Relaxed structures from a DFT study of interstitial H in amorphous InGaZnO4 of low density (4.75 g/cm³)

They can include metastable forms and reference structures, such as a clean host or a free molecule. Learned potentials proposed many of the starting structures, and made any amorphous part.

A periodic cell (Ga24HIn24O96Zn24, charge +1), relaxed in HSE06:
169
Lattice="13.8357 0 0 0 13.8357 0 0 0 13.8357" pbc="T T T"
O 11.827 7.935 0.189
O 8.492 8.566 0.182
O 5.274 11.448 0.173
O 7.064 5.213 0.306
In 2.944 7.27 0.309
O 13.29 10.326 0.268
O 2.89 9.496 0.423
Zn 1.413 10.804 0.53
O 10.208 11.223 0.629
Zn 8.837 4.577 0.818
O 0.991 7.315 0.987
Ga 8.616 10.278 0.957
In 11.476 9.73 1.203
O 9.801 6.134 1.422
O 8.897 2.801 1.53
Zn 8.028 13.421 1.601
Zn 5.819 5.521 1.669
O 13.259 5.303 1.791
O 4.159 6.673 1.816
O 7.574 11.425 1.896
Ga 5.753 11.795 1.905
Zn 8.468 7.563 2.013
O 6.074 13.59 2.117
Zn 11.524 5.906 2.197
O 9.588 9.23 2.418
O 1.249 10.812 2.504
Zn 0.661 6.518 2.729
O 7.007 6.694 2.741
O 4.731 4.359 2.996
O 12.083 10.256 3.109
O 4.579 11.17 3.121
O 8.781 0.414 3.198
Ga 8.483 2.28 3.184
O 6.678 2.318 3.512
Ga 3.841 5.901 3.47
Ga 13.813 9.906 3.485
Ga 2.801 10.973 3.479
Ga 5.982 0.629 3.691
O 0.135 8.087 3.839
O 11.244 6.504 4.001
O 2.113 6.192 4.091
In 10.302 10.091 4.217
O 4.419 1.345 4.288
Ga 5.083 3.151 4.34
O 3.069 9.36 4.335
Ga 6.576 6.969 4.472
O 9.191 3.098 4.74
O 6.458 8.765 4.719
O 2.36 12.325 4.693
Zn 4.873 9.835 4.76
O 8.848 11.491 4.835
Ga 8.606 13.307 4.758
O 4.889 6.388 4.944
Zn 9.693 6.908 4.93
Zn 12.66 7.086 5.053
Zn 3.263 0.132 5.21
O 6.815 13.606 5.174
O 8.045 6.054 5.269
O 0.365 10.215 5.307
In 1.717 8.231 5.389
O 9.299 8.76 5.52
O 1.704 1.317 5.565
O 3.595 3.744 5.582
O 13.357 13.129 5.599
O 12.485 2.229 5.677
O 6.283 3.828 5.726
Ga 8.056 4.248 5.663
O 9.988 0.174 5.766
Zn 10.475 2.088 5.82
Zn 1.852 5.326 5.804
In 7.586 10.077 5.779
Ga 0.958 11.916 5.772
Ga 13.822 1.036 6.036
O 11.325 10.735 5.97
O 5.779 11.027 6.085
O 0.337 6.71 6.289
In 11.415 12.691 6.288
Ga 2.47 2.656 6.537
Zn 13.006 3.82 6.609
O 11.676 7.969 6.615
Zn 12.768 9.662 6.617
Ga 5.885 12.769 6.604
In 4.955 5.103 6.727
O 4.293 13.588 6.886
O 1.075 3.9 6.954
O 11.696 5.066 7.144
O 2.616 8.855 7.154
O 3.027 5.749 7.37
O 8.641 4.222 7.451
In 9.956 8.768 7.592
O 1.199 11.783 7.562
O 5.584 6.892 7.742
O 10.576 2.427 7.819
O 7.921 9.677 7.849
O 13.808 1.073 7.939
In 12.783 6.757 7.98
O 2.998 1.972 8.138
O 7.016 12.82 8.081
Zn 11.976 1.372 8.239
Ga 10.411 4.22 8.182
In 3.673 7.56 8.301
O 13.608 9.139 8.258
Zn 1.565 9.982 8.335
O 11.74 13.251 8.282
O 5.308 3.835 8.474
O 8.874 7.239 8.473
In 7.294 3.555 8.839
In 6.931 7.997 8.805
In 0.178 13.034 8.844
In 3.549 13.772 8.804
In 1.763 5 8.873
O 10.824 10.188 8.871
Zn 7.794 11.185 9.007
O 13.595 5.165 9.236
O 3.833 11.699 9.26
Ga 4.006 2.898 9.359
Ga 7.646 13.732 9.535
O 11.843 7.591 9.603
Ga 12.398 9.457 9.614
O 7.423 1.694 9.714
O 2.239 6.891 9.7
O 4.892 8.564 9.795
In 10.983 12.059 9.8
O 10.438 4.73 9.912
O 8.985 12.535 9.931
Ga 4.83 10.416 10.037
O 13.116 11.547 10.01
O 1.856 13.432 9.993
O 4.572 1.378 10.226
H 13.309 5.149 10.164
O 2.875 4.004 10.274
In 9.048 6.301 10.271
O 1.9 9.746 10.271
O 7.569 4.852 10.365
O 6.595 10.68 10.423
O 7.275 7.68 10.888
In 2.352 11.675 10.988
Ga 1.883 8.075 11.055
Ga 6.139 1.444 11.181
O 6.63 13.517 11.155
O 12.23 9.473 11.448
Ga 5.242 7.547 11.53
In 12.159 7.319 11.656
Zn 3.305 5.129 11.794
O 5.139 5.721 11.761
O 4.211 10.965 11.755
O 11.331 12.465 11.83
Zn 10.749 4.547 11.929
O 10.16 6.663 11.94
O 0.426 7.587 12.086
O 3.375 7.768 12.124
O 12.579 5.271 12.242
In 13.048 11.258 12.173
In 6.309 11.82 12.219
In 6.876 4.552 12.266
Zn 7.594 9.002 12.318
O 6.624 2.492 12.528
O 1.173 11.76 12.667
O 9.224 3.803 12.795
O 5.696 8.799 12.837
O 8.094 10.952 12.838
In 9.616 12.43 12.878
O 2.222 5.343 13.312
Ga 4.353 9.952 13.341
Zn 8.498 2.097 13.521
O 8.616 0.153 13.692
In 0.217 5.532 13.683
Zn 9.977 7.295 13.705
Zn 13.768 8.495 13.756

A periodic cell (Ga24HIn24O96Zn24, charge -1), relaxed in r2SCAN:
169
Lattice="13.8357 0 0 0 13.8357 0 0 0 13.8357" pbc="T T T"
O 8.587 8.579 0.141
O 5.283 11.462 0.216
O 6.991 5.221 0.291
O 13.283 10.27 0.276
In 2.895 7.357 0.407
O 11.777 7.917 0.56
Zn 1.387 10.522 0.578
O 3.065 9.549 0.731
O 10.222 11.278 0.667
O 0.864 7.545 0.751
Zn 8.716 4.596 0.918
Ga 8.655 10.284 0.98
O 9.803 6.122 1.253
In 11.529 9.824 1.337
O 8.795 2.795 1.552
Zn 8.032 13.399 1.633
Zn 5.801 5.58 1.663
O 13.31 5.443 1.784
O 4.194 6.728 1.845
Zn 8.57 7.546 1.939
O 7.592 11.422 1.935
Ga 5.77 11.788 1.947
Zn 11.606 6.303 1.957
O 6.079 13.596 2.158
O 9.589 9.266 2.455
Zn 0.661 6.752 2.587
O 1.251 10.902 2.55
O 7.08 6.706 2.703
O 4.763 4.38 3.003
O 8.8 0.394 3.219
Ga 8.472 2.254 3.223
O 12.073 10.479 3.24
O 4.625 11.231 3.223
Ga 3.859 5.923 3.48
Ga 2.83 10.988 3.487
O 6.672 2.299 3.568
Ga 13.808 10.049 3.552
Ga 5.968 0.606 3.75
O 0.157 8.232 3.747
O 11.188 6.874 3.791
O 2.134 6.27 4.006
O 4.413 1.352 4.34
In 10.307 10.057 4.304
Ga 5.091 3.168 4.362
Ga 6.608 6.989 4.432
O 3.108 9.382 4.367
O 6.501 8.784 4.701
O 9.2 3.091 4.75
Zn 9.672 6.912 4.837
Zn 4.909 9.848 4.802
O 2.405 12.319 4.751
Ga 8.621 13.277 4.782
O 4.926 6.414 4.945
Zn 12.633 7.176 4.906
O 8.834 11.466 4.888
O 8.061 6.049 5.24
O 6.831 13.582 5.212
Zn 3.301 0.114 5.284
In 1.728 8.235 5.369
O 0.375 10.246 5.401
O 1.719 1.299 5.539
O 3.598 3.783 5.559
O 9.32 8.713 5.596
O 13.38 13.115 5.645
O 12.483 2.207 5.667
Ga 8.061 4.252 5.668
Zn 1.851 5.352 5.731
O 9.991 0.183 5.782
Zn 10.484 2.092 5.84
O 6.284 3.842 5.757
In 7.624 10.016 5.891
Ga 1.014 11.936 5.858
Ga 0 1.039 6.039
O 0.323 6.68 5.977
O 11.243 10.726 6.136
O 5.806 10.966 6.183
In 11.425 12.703 6.347
Ga 2.46 2.674 6.501
Zn 13.019 3.821 6.594
O 11.798 8.001 6.6
Zn 12.774 9.729 6.717
Ga 5.959 12.715 6.665
O 1.077 3.913 6.847
In 4.94 5.139 6.751
O 11.678 5.103 6.941
O 4.374 13.554 6.914
O 2.571 8.836 7.218
O 8.662 4.225 7.438
O 2.996 5.793 7.371
O 1.321 11.876 7.641
In 10.066 8.686 7.67
O 10.595 2.469 7.811
In 12.965 6.688 7.841
O 5.606 6.918 7.767
O 0.006 1.147 7.944
O 8.008 9.623 7.95
O 3.033 1.924 8.057
Ga 10.466 4.297 8.095
O 7.13 12.753 8.115
Zn 12.002 1.428 8.248
O 11.756 13.296 8.325
O 8.961 7.084 8.399
In 3.68 7.561 8.375
O 13.499 9.448 8.427
Zn 1.521 10.001 8.374
O 5.308 3.867 8.506
H 0.817 7.025 8.489
In 7.315 3.583 8.845
In 3.605 13.729 8.819
In 1.613 5.121 8.896
In 7.045 7.881 8.872
In 0.269 13.159 8.909
Zn 7.96 11.119 9.122
O 13.442 4.925 9.222
O 10.775 10.075 9.161
O 3.85 11.614 9.249
Ga 3.951 2.906 9.309
O 11.795 7.437 9.495
Ga 7.714 13.705 9.568
O 7.461 1.686 9.692
O 10.626 4.782 9.83
Ga 12.334 9.193 9.832
O 4.969 8.547 9.876
In 11.114 12.032 9.866
O 9.067 12.535 10.04
O 2.663 6.684 10.063
Ga 4.913 10.414 10.066
O 1.975 13.447 10.08
O 4.582 1.392 10.174
O 2.771 3.948 10.206
O 13.249 11.835 10.199
O 7.645 4.915 10.347
In 9.248 6.32 10.322
O 1.897 9.621 10.275
O 6.662 10.704 10.485
In 12.408 5.859 10.784
O 7.697 7.754 10.869
In 2.343 11.585 10.985
Ga 6.14 1.473 11.126
Ga 1.784 7.965 11.085
O 6.634 13.539 11.153
Zn 3.219 5.21 11.611
Ga 4.976 7.632 11.604
O 12.469 9.505 11.609
O 5.09 5.824 11.732
O 0.24 7.16 11.794
O 4.246 10.964 11.779
O 11.349 12.528 11.914
O 10.503 6.41 11.969
In 6.849 4.635 12.217
O 3.249 8.099 12.278
Zn 7.627 9.028 12.293
In 13.115 11.392 12.28
In 6.312 11.861 12.271
O 6.552 2.548 12.484
O 12.605 4.691 12.532
Zn 10.733 4.466 12.63
O 5.724 8.802 12.827
O 1.302 11.633 12.755
O 9.063 3.766 12.858
O 8.087 10.963 12.895
In 9.591 12.451 12.874
Zn 13.239 8.42 13.147
O 2.308 5.454 13.271
Ga 4.349 9.955 13.377
Zn 10.108 7.392 13.521
Zn 8.316 2.082 13.564
O 8.509 0.149 13.701
In 0.276 5.615 13.658

A periodic cell (Ga24HIn24O96Zn24, charge -1), relaxed in HSE06:
169
Lattice="13.8357 0 0 0 13.8357 0 0 0 13.8357" pbc="T T T"
O 8.594 8.584 0.139
O 5.296 11.465 0.196
O 6.985 5.205 0.285
O 13.277 10.285 0.258
In 2.886 7.354 0.399
O 11.778 7.932 0.565
Zn 1.383 10.568 0.573
O 3.048 9.55 0.687
O 10.221 11.27 0.693
O 0.871 7.516 0.759
Zn 8.719 4.589 0.903
Ga 8.659 10.273 0.994
O 9.803 6.119 1.251
In 11.539 9.828 1.333
O 8.805 2.798 1.568
Zn 8.03 13.392 1.649
Zn 5.794 5.581 1.658
O 13.309 5.433 1.784
O 4.171 6.716 1.836
Zn 8.561 7.536 1.925
O 7.579 11.412 1.921
Ga 5.763 11.789 1.933
Zn 11.598 6.284 1.982
O 6.075 13.587 2.167
O 9.586 9.265 2.464
Zn 0.669 6.74 2.596
O 1.249 10.898 2.554
O 7.064 6.717 2.702
O 4.752 4.374 3.002
O 8.791 0.396 3.232
Ga 8.472 2.257 3.231
O 12.073 10.452 3.232
O 4.61 11.204 3.187
Ga 3.858 5.917 3.479
Ga 2.821 10.995 3.497
O 6.673 2.302 3.57
Ga 13.808 10.044 3.555
Ga 5.972 0.615 3.748
O 11.194 6.822 3.821
O 0.162 8.232 3.754
O 2.142 6.268 4.015
O 4.417 1.354 4.332
In 10.298 10.076 4.295
Ga 5.086 3.17 4.363
Ga 6.61 6.975 4.434
O 3.097 9.402 4.393
O 6.501 8.764 4.729
O 2.392 12.331 4.743
O 9.192 3.09 4.759
Zn 4.92 9.849 4.78
Ga 8.617 13.277 4.792
O 4.933 6.395 4.943
Zn 9.684 6.92 4.874
Zn 12.637 7.191 4.922
O 8.822 11.464 4.883
O 8.067 6.038 5.231
O 6.83 13.592 5.213
Zn 3.289 0.13 5.281
In 1.725 8.246 5.376
O 0.372 10.253 5.397
O 1.712 1.311 5.552
O 12.493 2.21 5.629
O 3.605 3.776 5.572
O 9.335 8.731 5.602
O 13.378 13.121 5.641
Ga 8.06 4.248 5.681
Zn 1.851 5.362 5.745
O 9.998 0.172 5.776
Zn 10.498 2.085 5.823
O 6.283 3.85 5.754
In 7.625 10.012 5.885
Ga 1.007 11.941 5.853
Ga 13.829 1.042 6.036
O 0.337 6.7 5.984
O 11.256 10.746 6.098
O 5.822 10.981 6.153
In 11.433 12.707 6.34
Ga 2.454 2.684 6.511
Zn 13.013 3.818 6.559
O 11.797 8.005 6.625
Zn 12.764 9.738 6.722
Ga 5.948 12.722 6.655
O 1.071 3.917 6.848
In 4.941 5.129 6.755
O 4.358 13.544 6.915
O 11.695 5.11 6.96
O 2.571 8.815 7.23
O 3.006 5.776 7.388
O 8.662 4.218 7.453
O 1.31 11.88 7.632
In 10.061 8.686 7.676
O 10.628 2.486 7.789
In 12.972 6.686 7.849
O 5.607 6.902 7.789
O 13.812 1.125 7.939
O 7.993 9.614 7.939
O 3.041 1.926 8.057
Ga 10.476 4.3 8.099
O 7.095 12.769 8.116
Zn 11.97 1.386 8.287
O 11.723 13.277 8.315
O 8.968 7.094 8.414
In 3.683 7.546 8.375
O 13.497 9.489 8.432
Zn 1.528 9.998 8.379
O 5.326 3.854 8.505
H 0.813 7.048 8.483
In 3.613 13.73 8.819
In 7.322 3.586 8.863
In 1.619 5.122 8.907
In 7.05 7.877 8.867
In 0.283 13.159 8.906
O 10.78 10.073 9.144
Zn 7.928 11.128 9.095
O 13.465 4.945 9.248
Ga 3.961 2.902 9.304
O 3.854 11.625 9.265
O 11.822 7.438 9.504
Ga 7.713 13.71 9.558
O 7.459 1.687 9.69
O 10.63 4.79 9.83
Ga 12.337 9.196 9.823
O 4.958 8.547 9.876
In 11.101 12.026 9.863
O 9.067 12.536 9.972
O 2.652 6.694 10.051
Ga 4.898 10.408 10.073
O 1.984 13.441 10.067
O 4.589 1.387 10.169
O 2.788 3.953 10.196
O 13.223 11.895 10.205
In 9.244 6.312 10.327
O 1.893 9.642 10.295
O 7.658 4.897 10.374
O 6.646 10.711 10.475
In 12.425 5.876 10.792
O 7.705 7.759 10.85
In 2.351 11.601 10.996
Ga 6.143 1.463 11.126
Ga 1.782 7.973 11.08
O 6.657 13.538 11.163
Zn 3.219 5.198 11.624
Ga 4.963 7.627 11.596
O 12.476 9.531 11.592
O 5.092 5.821 11.728
O 0.243 7.181 11.801
O 4.241 10.967 11.781
O 11.322 12.505 11.914
O 10.5 6.403 11.961
In 6.828 4.619 12.223
O 3.244 8.067 12.274
Zn 7.625 9.017 12.297
In 13.112 11.406 12.265
In 6.328 11.853 12.256
O 6.548 2.543 12.477
O 12.624 4.703 12.523
Zn 10.748 4.448 12.592
O 1.286 11.675 12.744
O 5.715 8.801 12.812
O 9.085 3.745 12.864
O 8.099 10.974 12.886
In 9.606 12.445 12.92
Zn 13.231 8.432 13.138
O 2.297 5.442 13.277
Ga 4.356 9.961 13.373
Zn 10.125 7.379 13.528
Zn 8.341 2.075 13.576
O 8.541 0.145 13.726
In 0.279 5.6 13.674

A periodic cell (Ga24HIn24O96Zn24, charge -1), relaxed in r2SCAN:
169
Lattice="13.8357 0 0 0 13.8357 0 0 0 13.8357" pbc="T T T"
O 8.577 8.591 0.15
O 13.237 10.369 0.192
O 5.212 11.513 0.195
O 7.012 5.255 0.295
In 2.893 7.361 0.421
O 11.782 7.998 0.512
Zn 1.365 10.577 0.535
O 3.032 9.546 0.686
O 0.86 7.556 0.758
Zn 8.739 4.617 0.927
O 10.086 11.388 0.866
Ga 8.573 10.274 1.054
O 9.821 6.149 1.247
In 11.488 9.926 1.246
O 8.802 2.821 1.567
Zn 8.025 13.36 1.637
Zn 5.798 5.566 1.665
O 13.3 5.454 1.769
O 4.186 6.727 1.863
Zn 8.551 7.534 1.937
Ga 5.699 11.833 1.924
Zn 11.613 6.351 1.951
O 7.498 11.406 2.004
O 6.058 13.635 2.117
O 9.547 9.235 2.462
O 1.218 10.862 2.523
Zn 0.667 6.74 2.581
O 7.08 6.675 2.713
O 4.759 4.383 3.013
O 8.781 0.401 3.199
Ga 8.475 2.261 3.231
O 12.065 10.423 3.19
O 4.565 11.286 3.213
Ga 3.856 5.924 3.497
Ga 13.788 9.999 3.531
Ga 2.781 10.992 3.48
O 6.672 2.315 3.577
Ga 5.955 0.624 3.721
O 11.222 6.81 3.818
O 0.169 8.183 3.779
O 2.124 6.258 4.042
O 4.402 1.364 4.332
O 3.103 9.376 4.326
In 10.304 10.025 4.267
Ga 5.1 3.179 4.376
Ga 6.621 6.992 4.436
O 6.486 8.793 4.661
O 9.21 3.082 4.765
Zn 4.899 9.865 4.751
O 2.351 12.311 4.75
Ga 8.614 13.285 4.761
Zn 9.701 6.91 4.862
Zn 12.675 7.149 4.921
O 8.878 11.48 4.905
O 4.934 6.422 4.95
Zn 3.26 0.111 5.232
O 6.817 13.579 5.173
O 8.074 6.051 5.252
In 1.753 8.244 5.379
O 0.367 10.219 5.372
O 13.335 13.114 5.535
O 1.696 1.294 5.571
O 12.511 2.203 5.624
O 3.604 3.797 5.57
O 9.276 8.718 5.564
O 9.995 0.181 5.742
Ga 8.084 4.252 5.682
Zn 10.523 2.073 5.834
O 6.299 3.854 5.774
Zn 1.867 5.355 5.766
In 7.606 10.036 5.846
Ga 0.94 11.938 5.841
Ga 13.81 0.991 6.081
O 0.351 6.715 6.126
O 11.28 10.639 6.093
O 5.793 10.983 6.14
In 11.396 12.632 6.247
Ga 2.491 2.652 6.495
O 11.718 7.985 6.535
Zn 13.048 3.776 6.557
Ga 5.918 12.735 6.615
Zn 12.814 9.675 6.717
In 4.969 5.175 6.757
O 1.105 3.9 6.913
O 4.331 13.565 6.864
O 11.729 5.045 6.99
O 2.581 8.825 7.207
O 3.015 5.821 7.368
O 8.713 4.221 7.451
In 10.038 8.792 7.617
O 1.096 11.811 7.635
O 10.639 2.41 7.821
In 12.839 6.757 7.818
O 5.617 6.952 7.771
O 8.009 9.681 7.925
O 13.786 1.053 7.966
O 3.085 1.968 8.065
Ga 10.508 4.222 8.125
O 7.022 12.827 8.111
O 11.68 13.125 8.213
Zn 11.918 1.21 8.304
O 13.612 8.998 8.34
O 8.988 7.146 8.362
In 3.684 7.6 8.422
Zn 1.525 10.007 8.381
O 5.346 3.926 8.532
In 3.669 13.732 8.805
In 7.352 3.642 8.872
In 1.773 4.946 8.861
In 7.07 7.9 8.89
O 10.99 10.125 9.037
Zn 7.841 11.193 9.066
In 0.294 13.143 9.109
O 13.684 5.434 9.19
O 3.872 11.587 9.177
Ga 4.043 2.891 9.325
O 11.694 7.435 9.549
Ga 7.685 13.771 9.537
O 7.511 1.749 9.725
O 10.738 4.785 9.835
Ga 12.4 9.137 9.776
O 5.038 8.5 9.903
In 11.028 12.077 9.896
O 9.013 12.579 9.947
O 2.584 6.608 9.988
H 0.606 11.313 9.982
O 2.224 9.428 10.131
Ga 4.87 10.369 10.05
O 2.104 13.519 10.085
O 4.682 1.386 10.154
O 2.842 3.876 10.276
O 7.747 4.984 10.349
In 9.369 6.398 10.273
O 6.623 10.716 10.467
O 12.777 13.031 10.691
In 12.465 5.925 10.835
O 7.813 7.819 10.86
In 2.318 11.533 10.888
Ga 1.791 7.903 11.064
Ga 6.196 1.502 11.167
O 6.683 13.571 11.179
O 13.016 9.564 11.399
Ga 4.991 7.615 11.635
Zn 3.249 5.193 11.658
O 5.129 5.805 11.708
O 4.219 10.949 11.749
O 0.26 7.122 11.845
O 11.008 11.525 11.93
O 10.545 6.417 11.986
In 6.931 4.671 12.213
In 13.161 11.52 12.169
In 6.252 11.876 12.236
O 3.245 7.988 12.267
Zn 7.624 9.062 12.299
O 6.591 2.588 12.515
O 12.645 4.656 12.496
Zn 10.761 4.457 12.585
O 1.346 11.643 12.723
O 5.71 8.81 12.843
O 9.091 3.779 12.869
In 9.532 12.394 12.931
O 7.973 10.965 12.975
Zn 13.301 8.499 13.143
O 2.322 5.427 13.308
Ga 4.331 9.98 13.367
Zn 10.103 7.417 13.522
Zn 8.341 2.095 13.591
O 8.554 0.16 13.722
In 0.287 5.612 13.657

A periodic cell (Ga24HIn24O96Zn24, charge -1), relaxed in HSE06:
169
Lattice="13.8357 0 0 0 13.8357 0 0 0 13.8357" pbc="T T T"
O 8.58 8.589 0.152
O 13.244 10.386 0.169
O 5.223 11.498 0.182
O 7.006 5.234 0.292
In 2.878 7.347 0.414
O 11.784 8.021 0.503
Zn 1.363 10.633 0.534
O 3 9.536 0.633
O 0.864 7.516 0.769
O 10.095 11.357 0.849
Zn 8.744 4.61 0.909
Ga 8.584 10.259 1.064
O 9.823 6.146 1.25
In 11.515 9.934 1.236
O 8.819 2.823 1.575
Zn 8.009 13.362 1.628
Zn 5.791 5.568 1.665
O 13.293 5.441 1.771
O 4.161 6.713 1.856
Zn 8.544 7.526 1.928
Ga 5.696 11.826 1.913
Zn 11.598 6.305 1.991
O 7.494 11.402 1.975
O 6.045 13.622 2.122
O 9.536 9.236 2.478
O 1.224 10.863 2.536
Zn 0.668 6.728 2.591
O 7.063 6.688 2.713
O 4.744 4.376 3.01
O 8.759 0.403 3.19
Ga 8.474 2.265 3.231
O 12.067 10.394 3.179
O 4.558 11.253 3.185
Ga 3.851 5.917 3.497
Ga 13.792 9.997 3.537
Ga 2.777 11 3.503
O 6.67 2.318 3.566
Ga 5.962 0.63 3.714
O 0.174 8.184 3.792
O 11.227 6.757 3.856
O 2.128 6.255 4.054
O 4.409 1.361 4.326
In 10.297 10.044 4.26
Ga 5.093 3.176 4.37
Ga 6.622 6.98 4.44
O 3.098 9.395 4.363
O 6.491 8.775 4.701
Zn 4.915 9.867 4.74
Ga 8.614 13.285 4.748
O 9.202 3.085 4.763
O 2.349 12.321 4.761
O 4.94 6.401 4.947
Zn 9.712 6.919 4.905
Zn 12.677 7.168 4.938
O 8.864 11.478 4.894
Zn 3.26 0.126 5.247
O 8.079 6.04 5.245
O 6.824 13.591 5.17
In 1.748 8.262 5.395
O 0.37 10.229 5.372
O 13.335 13.121 5.542
O 1.695 1.301 5.59
O 12.532 2.22 5.586
O 3.609 3.788 5.576
O 9.298 8.737 5.58
O 10.013 0.187 5.685
Ga 8.082 4.247 5.69
Zn 10.544 2.076 5.808
O 6.298 3.855 5.761
Zn 1.869 5.363 5.78
In 7.615 10.032 5.849
Ga 0.935 11.945 5.848
O 11.3 10.674 6.045
Ga 13.803 1.002 6.073
O 0.364 6.74 6.146
O 5.819 10.999 6.121
In 11.396 12.652 6.232
Ga 2.484 2.665 6.505
Zn 13.035 3.783 6.548
O 11.718 8.001 6.56
Ga 5.932 12.744 6.61
Zn 12.802 9.699 6.722
In 4.976 5.158 6.755
O 1.099 3.906 6.923
O 4.342 13.559 6.877
O 11.738 5.072 7.002
O 2.586 8.805 7.226
O 3.032 5.791 7.38
O 8.707 4.209 7.463
In 10.032 8.779 7.637
O 1.081 11.815 7.641
O 10.695 2.449 7.787
In 12.85 6.773 7.824
O 5.623 6.93 7.784
O 7.999 9.665 7.924
O 13.748 1.027 7.955
O 3.098 1.971 8.062
Ga 10.513 4.242 8.121
O 7.024 12.833 8.111
O 11.525 13.151 8.191
Zn 11.886 1.186 8.348
O 13.614 9.032 8.339
O 8.989 7.149 8.391
In 3.695 7.572 8.409
Zn 1.544 10.008 8.404
O 5.371 3.906 8.524
In 3.704 13.737 8.815
In 7.363 3.624 8.889
In 1.769 4.953 8.869
In 7.067 7.896 8.887
O 10.984 10.128 9.023
Zn 7.811 11.184 9.065
In 0.357 13.172 9.109
O 13.692 5.457 9.195
O 3.867 11.6 9.201
Ga 4.051 2.895 9.315
O 11.721 7.449 9.547
Ga 7.686 13.755 9.548
O 7.519 1.733 9.734
O 10.733 4.797 9.834
Ga 12.403 9.154 9.764
O 5.019 8.485 9.9
In 11.013 12.08 9.878
O 2.572 6.623 9.961
H 0.651 11.34 10.014
O 8.994 12.553 9.961
O 4.696 1.395 10.146
Ga 4.829 10.347 10.061
O 2.14 13.552 10.088
O 2.224 9.454 10.174
O 2.852 3.885 10.259
In 9.341 6.375 10.29
O 7.751 4.944 10.378
O 6.585 10.704 10.455
O 12.788 13.022 10.609
In 12.473 5.95 10.831
O 7.789 7.801 10.852
In 2.326 11.572 10.917
Ga 1.801 7.904 11.059
Ga 6.198 1.487 11.172
O 6.666 13.555 11.18
O 12.984 9.607 11.387
Ga 4.985 7.591 11.625
Zn 3.248 5.162 11.683
O 5.128 5.782 11.71
O 0.259 7.154 11.841
O 4.209 10.945 11.759
O 11.037 11.632 11.925
O 10.539 6.418 11.974
In 13.169 11.552 12.144
In 6.909 4.642 12.224
In 6.254 11.852 12.22
O 3.246 7.925 12.265
Zn 7.611 9.036 12.312
O 6.59 2.573 12.515
Zn 10.771 4.444 12.534
O 12.66 4.674 12.472
O 1.33 11.725 12.732
O 5.694 8.793 12.831
O 9.111 3.761 12.87
In 9.526 12.379 12.942
O 7.977 10.96 12.953
Zn 13.289 8.52 13.121
O 2.297 5.401 13.314
Ga 4.335 9.972 13.368
Zn 10.123 7.406 13.532
Zn 8.372 2.086 13.598
O 8.574 0.151 13.721
In 0.277 5.603 13.668
